Relaxed structures from a DFT study of cleavage through a sheet of interstitial H in the (111) plane of Al (Fm-3m); 29.04 H per nm² or 2 per primitive cell of the plane, neutral cell, cut between atomic planes 2.30 Å apart

They can include metastable forms, forms that only their symmetry keeps from distorting, and reference structures, such as a clean host or a free molecule. Many lattices were held, and may come from another functional. Learned potentials proposed many of the starting structures, and made any amorphous part.

A slab (7 Al and 2 H atoms), relaxed in r2SCAN with the first atom held:
9
Lattice="2.82 0 0 1.41 2.4422 0 0 0 26.3" pbc="T T F"
Al 1.41 0.814 13.158
Al 1.411 0.816 6.203
Al 2.82 1.629 8.533
Al 0.001 0.001 10.839
Al 2.821 1.629 15.477
Al 0.003 0 17.785
Al 1.414 0.814 20.117
H 0.977 0.992 23.366
H 1.337 0.729 23.96

A slab (7 Al and 2 H atoms), relaxed in r2SCAN with the first atom held:
9
Lattice="2.82 0 0 1.41 2.4422 0 0 0 26.3" pbc="T T F"
Al 1.41 0.814 13.158
Al 1.41 0.814 6.203
Al 2.82 1.628 8.533
Al 1.41 2.442 10.838
Al 2.82 1.628 15.478
Al 1.41 2.442 17.781
Al 1.409 0.813 20.112
H 2.326 2.357 23.424
H 1.301 0.218 23.981

A slab (7 Al and 2 H atoms), relaxed in r2SCAN with the first atom held:
9
Lattice="2.82 0 0 1.41 2.4422 0 0 0 26.3" pbc="T T F"
Al 1.41 0.814 13.158
Al 1.41 0.815 6.203
Al 2.819 1.629 8.533
Al 2.82 0 10.838
Al 2.82 1.628 15.477
Al 1.411 2.442 17.781
Al 1.409 0.812 20.112
H 0.669 1.148 23.491
H 0.815 0.63 24.002

A periodic cell of the crystal with a sheet of the guest (7 Al and 2 H atoms), relaxed in r2SCAN with its height free:
9
Lattice="2.82 0 0 1.41 2.4422 0 -1.41 0.8141 17.5372" pbc="T T T"
Al 1.11 0.618 1.676
Al 2.522 1.433 4.03
Al 1.114 2.249 6.346
Al 1.116 0.622 8.678
Al -0.29 1.438 11.001
Al 1.124 2.254 13.345
Al -0.283 1.442 15.622
H 2.536 3.069 16.284
H -0.278 1.445 17.494
